Relaxed surfaces of BaMg2S3 (C2/m)

Miller indices refer to the conventional cell with roughly a = 16.7 Å, b = 4.0 Å, c = 8.4 Å, beta = 102.5°. A slab's termination, or an adsorbate's site, needn't be the most stable one. Unless it was free, the lattice is the bulk crystal's, which may come from another functional.

A (100) slab (4 Ba, 8 Mg and 12 S atoms), relaxed in r2SCAN+rVV10:
24
Lattice="3.9456 0 0 0 8.4148 0 0 0 29.3599" pbc="T T F"
S 1.973 2.664 8.054
S 1.973 6.101 8.09
Ba 0 0.178 8.207
Mg 0 4.379 8.195
S 1.973 0.184 10.609
Mg 1.973 2.7 10.632
Mg 1.973 6.059 10.666
S 0 4.357 10.757
Ba 0 0.205 13.02
S 1.973 2.628 13.29
S 1.973 6.132 13.254
Mg 0 4.354 13.472
Mg 1.973 2.385 15.888
S 0 0.606 16.106
S 0 4.11 16.07
Ba 1.973 6.534 16.34
S 1.973 2.381 18.603
Mg 0 0.68 18.694
Mg 0 4.038 18.728
S 0 6.555 18.751
Mg 1.973 2.359 21.164
Ba 1.973 6.561 21.153
S 0 0.638 21.27
S 0 4.075 21.305

A (11-1) slab (6 Ba, 12 Mg and 18 S atoms), relaxed in r2SCAN+rVV10:
36
Lattice="8.5017 0 0 2.9131 8.8255 0 0 0 25.9269" pbc="T T F"
Ba 7.252 4.814 7.762
S 4.579 6.137 8.064
Mg 10.686 6.707 8.552
S 8.253 7.558 8.581
S 9.93 4.424 9.201
Mg 5.458 8.012 9.41
S 11.404 8.81 9.61
Mg 5.918 0.752 10.018
S 3.37 1.415 10.098
Mg 0.876 2.201 10.291
S 6.916 3.078 10.384
Ba 4.11 4.36 10.703
Ba 8.241 5.908 11.396
S 5.462 7.202 11.789
Mg 3.006 8.117 11.976
S 6.051 0.018 12.389
Mg 3.507 0.662 12.558
S 0.916 1.462 12.963
S 2.372 5.874 12.963
Mg 6.826 2.261 13.369
S 4.282 2.906 13.538
Mg 1.738 3.632 13.951
S 7.784 4.547 14.138
Ba 5.005 5.84 14.531
Ba 9.135 7.389 15.224
S 6.33 8.671 15.543
Mg 0.955 0.723 15.636
S 6.963 1.508 15.829
Mg 4.415 2.171 15.909
S 1.842 2.939 16.317
Mg 7.788 3.737 16.517
S 3.316 7.325 16.726
S 4.993 4.191 17.346
Mg 2.559 5.042 17.375
S 8.667 5.612 17.863
Ba 5.994 6.935 18.165

A (001) slab (8 Ba, 16 Mg and 24 S atoms), relaxed in r2SCAN+rVV10 with the first 22 atoms held:
48
Lattice="7.8911 0 0 1.9728 8.2697 0 0 0 32.1207" pbc="T T F"
S 3.946 2.054 12.591
S 7.891 2.054 12.591
Mg 1.973 7.63 13.239
Mg 5.918 7.63 13.239
S 1.973 5.01 13.638
S 5.918 5.01 13.638
Mg 1.973 2.445 14.203
Mg 5.918 2.445 14.203
S 3.946 8.243 14.903
S 7.891 8.243 14.903
Ba 3.946 5.373 16.06
Ba 7.891 5.373 16.06
S 1.973 3.08 16.671
S 5.918 3.08 16.671
Ba 3.946 0.788 17.281
Ba 7.891 0.788 17.281
S 1.973 6.187 18.439
S 5.918 6.187 18.439
Mg 1.973 3.716 19.138
Mg 5.918 3.716 19.138
S 1.973 1.15 19.704
S 5.918 1.15 19.704
Ba 3.944 3.069 8.088
S 2.004 0.935 8.511
S 5.9 0.959 8.54
Ba 1.963 7.119 9.28
Ba 5.935 7.074 9.324
S 2.019 4.195 10.206
S 5.865 4.182 10.226
Mg 1.924 1.735 10.882
Mg 5.964 1.746 10.899
S 7.906 7.338 11.581
S 3.932 7.37 11.573
Mg 3.939 4.721 11.926
Mg 7.896 4.71 11.92
Mg 3.935 6.839 20.136
Mg 7.9 6.846 20.126
S 7.889 4.146 20.597
S 3.947 4.164 20.599
Mg 3.83 1.628 21.524
Mg 8 1.649 21.508
S 1.964 6.956 22.008
S 5.939 6.979 22.021
Mg 5.909 4.534 22.106
Mg 1.985 4.481 22.171
S 1.965 2.301 23.119
S 5.916 2.326 23.08
Ba 7.919 7.907 24.011

A (001) slab (8 Ba, 16 Mg and 24 S atoms), relaxed in r2SCAN+rVV10:
48
Lattice="7.8911 0 0 1.9728 8.2697 0 0 0 32.1207" pbc="T T F"
S 2.066 0.735 7.858
Ba 5.85 6.808 8.636
Ba 2.06 6.934 8.618
S 5.924 4.011 9.629
S 1.978 4.177 9.679
Mg 2.038 1.749 10.058
Mg 5.895 1.847 10.612
S 7.881 7.656 10.647
S 3.959 7.306 10.956
Mg 7.92 4.526 11.274
Mg 3.921 4.678 11.293
S 7.928 2.027 12.071
S 3.908 2.071 12.095
Mg 2.017 7.65 12.66
Mg 5.883 7.664 12.658
S 5.964 5.05 12.993
S 1.933 5.076 13.031
Mg 1.962 2.465 13.609
Mg 5.929 2.463 13.645
S 7.889 8.228 14.245
S 3.953 8.234 14.329
Ba 3.947 5.366 15.421
Ba 7.891 5.383 15.443
S 1.969 3.083 16.057
S 5.922 3.078 16.064
Ba 3.944 0.795 16.7
Ba 7.891 0.777 16.677
S 5.911 6.197 17.791
S 1.975 6.203 17.876
Mg 1.962 3.698 18.476
Mg 5.929 3.696 18.512
S 1.927 1.111 19.128
S 5.958 1.085 19.089
Mg 3.981 6.767 19.463
Mg 7.847 6.78 19.461
S 3.983 4.09 20.026
S 7.855 4.134 20.049
Mg 3.971 1.483 20.828
Mg 7.862 1.635 20.847
S 5.905 7.125 21.165
Mg 1.996 4.313 21.508
S 1.983 6.775 21.474
Mg 5.853 4.412 22.062
S 5.913 1.984 22.441
S 1.967 2.149 22.492
Ba 7.804 7.496 23.503
Ba 4.014 7.622 23.485
S 5.825 5.426 24.262

A (100) slab (6 Ba, 12 Mg and 18 S atoms), relaxed in r2SCAN+rVV10 with the first 12 atoms held:
36
Lattice="3.9456 0 0 0 8.4148 0 0 0 37.3795" pbc="T T F"
Mg 1.973 2.389 15.92
S 0 0.626 16.108
S 0 4.098 16.078
Ba 1.973 6.535 16.317
Mg 0 0.701 18.676
S 1.973 2.36 18.69
Mg 0 4.02 18.704
S 0 6.568 18.69
Ba 1.973 6.6 21.062
S 0 0.623 21.301
S 0 4.095 21.271
Mg 1.973 2.332 21.46
S 1.973 2.662 8.056
S 1.973 6.1 8.089
Ba 0 0.177 8.21
Mg 0 4.378 8.197
S 1.973 0.188 10.612
Mg 1.973 2.704 10.635
Mg 1.973 6.059 10.661
S 0 4.359 10.756
Ba 0 0.212 13.023
S 1.973 6.131 13.247
S 1.973 2.632 13.295
Mg 0 4.35 13.466
Mg 0 0.371 23.914
S 1.973 2.088 24.085
S 1.973 7.004 24.133
Ba 0 4.508 24.356
S 0 0.362 26.623
Mg 1.973 2.017 26.745
Mg 1.973 7.076 26.718
S 1.973 4.533 26.768
Mg 0 0.343 29.183
Ba 0 4.544 29.169
S 1.973 2.058 29.324
S 1.973 7.035 29.291
